Relaxed surfaces of LiZnTe2Cu (P3m1)

Miller indices refer to the conventional cell with roughly a = 4.3 Å, c = 7.0 Å. A slab's termination, or an adsorbate's site, needn't be the most stable one. Unless it was free, the lattice is the bulk crystal's, which may come from another functional.

A (10-12) slab (6 Cu, 6 Li, 12 Te and 6 Zn atoms), relaxed in r2SCAN with the first 15 atoms held:
30
Lattice="4.2689 0 0 0 10.3539 0 0 0 29.2203" pbc="T T F"
Te 0 0.388 11.597
Li 2.134 2.236 11.722
Cu 2.134 9.155 11.738
Zn 2.134 6.259 12.306
Te 0 4.621 12.395
Te 2.134 8.101 14.185
Cu 0 6.514 14.326
Li 0 9.949 14.31
Zn 0 3.619 14.894
Te 2.134 1.981 14.983
Te 0 5.461 16.773
Cu 2.134 3.874 16.914
Li 2.134 7.309 16.898
Zn 2.134 0.979 17.482
Te 0 9.695 17.571
Te 0 9.939 7.207
Zn 2.134 0.929 7.798
Te 2.134 3.233 8.937
Li 0 5.186 9.304
Zn 0 8.956 9.619
Te 2.134 7.267 9.837
Cu 0 2.617 10.241
Te 2.134 2.784 19.405
Li 0 4.744 19.439
Cu 0 1.068 19.736
Zn 0 8.498 19.943
Te 2.134 6.878 20.081
Cu 2.134 9.061 21.344
Li 2.134 1.465 21.692
Te 0 10.258 22.159

A (10-11) slab (5 Cu, 5 Li, 10 Te and 5 Zn atoms), relaxed in r2SCAN with the first 10 atoms held:
25
Lattice="4.2689 0 0 2.1345 8.1363 0 0 0 29.2677" pbc="T T F"
Te 4.269 2.733 11.619
Cu 2.134 1.274 12.258
Zn 4.269 6.846 13.717
Te 2.134 5.321 14.322
Li 4.269 2.845 14.443
Te 2.134 1.053 14.912
Cu 2.134 7.73 15.551
Zn 2.134 5.166 17.01
Te 4.269 3.641 17.616
Li 2.134 1.165 17.736
Te 4.197 0.639 7.681
Zn 2.065 2.137 7.864
Li 4.264 6.519 7.987
Te 2.118 4.616 8.273
Cu 4.255 4.548 9.771
Zn 4.193 0.41 10.369
Te 4.192 7.008 10.986
Li 2.132 4.573 11.514
Te 2.14 7.463 18.171
Cu 4.271 6.04 19.1
Zn 4.258 3.391 20.311
Te 2.12 1.873 20.795
Li 2.13 7.628 20.979
Cu 2.13 4.396 21.311
Te 4.263 5.798 21.692

A (10-13) slab (6 Cu, 6 Li, 12 Te and 6 Zn atoms), relaxed in r2SCAN with the first 13 atoms held:
30
Lattice="4.2689 0 0 2.1345 13.2492 0 0 0 27.2902" pbc="T T F"
Zn 4.269 7.642 11.407
Cu 4.269 10.593 11.416
Te 2.134 12.177 11.587
Li 2.134 0.715 12.071
Te 4.269 2.924 13.197
Zn 2.134 4.548 13.429
Cu 2.134 7.498 13.438
Te 4.269 9.082 13.61
Li 2.134 10.87 14.093
Te 4.269 13.078 15.22
Zn 4.269 1.453 15.452
Cu 4.269 4.403 15.461
Te 2.134 5.987 15.632
Te 2.134 12.198 7.296
Zn 2.134 0.13 8.148
Te 4.269 9.011 9.198
Zn 2.134 10.542 9.407
Cu 4.269 0.662 9.613
Te 2.134 2.275 9.567
Li 4.269 3.869 10.301
Te 2.134 5.98 11.225
Li 4.269 7.932 16.051
Te 2.134 9.814 17.204
Zn 4.269 11.414 17.319
Li 2.134 4.24 17.582
Cu 2.134 0.807 17.716
Te 4.269 2.705 17.784
Cu 2.134 11.686 18.878
Li 4.269 1.011 19.812
Te 4.269 12.655 19.961
